Relaxed crystal structures

Ni4PtGaP (P4/mmm), relaxed in r2SCAN:
{"group": "P4/mmm", "cell": {"a": 3.636, "c": 6.389}, "sites": [["Pt", "1a", 0, 0, 0], ["Ni", "4i", 0, 0.5, 0.2992], ["Ga", "1c", 0.5, 0.5, 0], ["P", "1b", 0, 0, 0.5]]}

Ba4Hg2P (P4/mmm), relaxed in r2SCAN:
{"group": "P4/mmm", "cell": {"a": 5.706, "c": 7.979}, "sites": [["Hg", "1a", 0, 0, 0], ["Ba", "4i", 0, 0.5, 0.2661], ["Hg", "1c", 0.5, 0.5, 0], ["P", "1b", 0, 0, 0.5]]}

Ba4AgPbP (P4/mmm), relaxed in r2SCAN:
{"group": "P4/mmm", "cell": {"a": 5.675, "c": 8.174}, "sites": [["Ag", "1a", 0, 0, 0], ["Ba", "4i", 0, 0.5, 0.2643], ["Pb", "1c", 0.5, 0.5, 0], ["P", "1b", 0, 0, 0.5]]}

YPt5P (P4/mmm), relaxed in PBEsol:
{"group": "P4/mmm", "cell": {"a": 3.995, "c": 7.031}, "sites": [["Pt", "1a", 0, 0, 0], ["Pt", "4i", 0, 0.5, 0.2991], ["Y", "1c", 0.5, 0.5, 0], ["P", "1b", 0, 0, 0.5]]}

Pt4AgCdP (P4/mmm), relaxed in PBEsol:
{"group": "P4/mmm", "cell": {"a": 3.945, "c": 7.041}, "sites": [["Ag", "1a", 0, 0, 0], ["Pt", "4i", 0, 0.5, 0.2997], ["Cd", "1c", 0.5, 0.5, 0], ["P", "1b", 0, 0, 0.5]]}

RhPt4SnP (P4/mmm), relaxed in PBEsol:
{"group": "P4/mmm", "cell": {"a": 3.916, "c": 7.009}, "sites": [["Rh", "1a", 0, 0, 0], ["Pt", "4i", 0, 0.5, 0.2965], ["Sn", "1c", 0.5, 0.5, 0], ["P", "1b", 0, 0, 0.5]]}

Ni4IrSnP (P4/mmm), relaxed in r2SCAN:
{"group": "P4/mmm", "cell": {"a": 3.733, "c": 6.436}, "sites": [["Ir", "1a", 0, 0, 0], ["Ni", "4i", 0, 0.5, 0.3043], ["Sn", "1c", 0.5, 0.5, 0], ["P", "1b", 0, 0, 0.5]]}

NiPt4InP (P4/mmm), relaxed in r2SCAN:
{"group": "P4/mmm", "cell": {"a": 3.933, "c": 6.852}, "sites": [["Ni", "1a", 0, 0, 0], ["Pt", "4i", 0, 0.5, 0.2892], ["In", "1c", 0.5, 0.5, 0], ["P", "1b", 0, 0, 0.5]]}

Ba4AgPbP (P4/mmm), relaxed in PBEsol:
{"group": "P4/mmm", "cell": {"a": 5.556, "c": 8.051}, "sites": [["Ag", "1a", 0, 0, 0], ["Ba", "4i", 0, 0.5, 0.2657], ["Pb", "1c", 0.5, 0.5, 0], ["P", "1b", 0, 0, 0.5]]}

Ba4PtP2 (P4/mmm), relaxed in PBEsol:
{"group": "P4/mmm", "cell": {"a": 5.368, "c": 7.738}, "sites": [["Pt", "1a", 0, 0, 0], ["Ba", "4i", 0, 0.5, 0.2319], ["P", "1c", 0.5, 0.5, 0], ["P", "1b", 0, 0, 0.5]]}

Ba4PtBiP (P4/mmm), relaxed in r2SCAN:
{"group": "P4/mmm", "cell": {"a": 5.619, "c": 8.32}, "sites": [["Pt", "1a", 0, 0, 0], ["Ba", "4i", 0, 0.5, 0.2137], ["P", "1c", 0.5, 0.5, 0], ["Bi", "1b", 0, 0, 0.5]]}
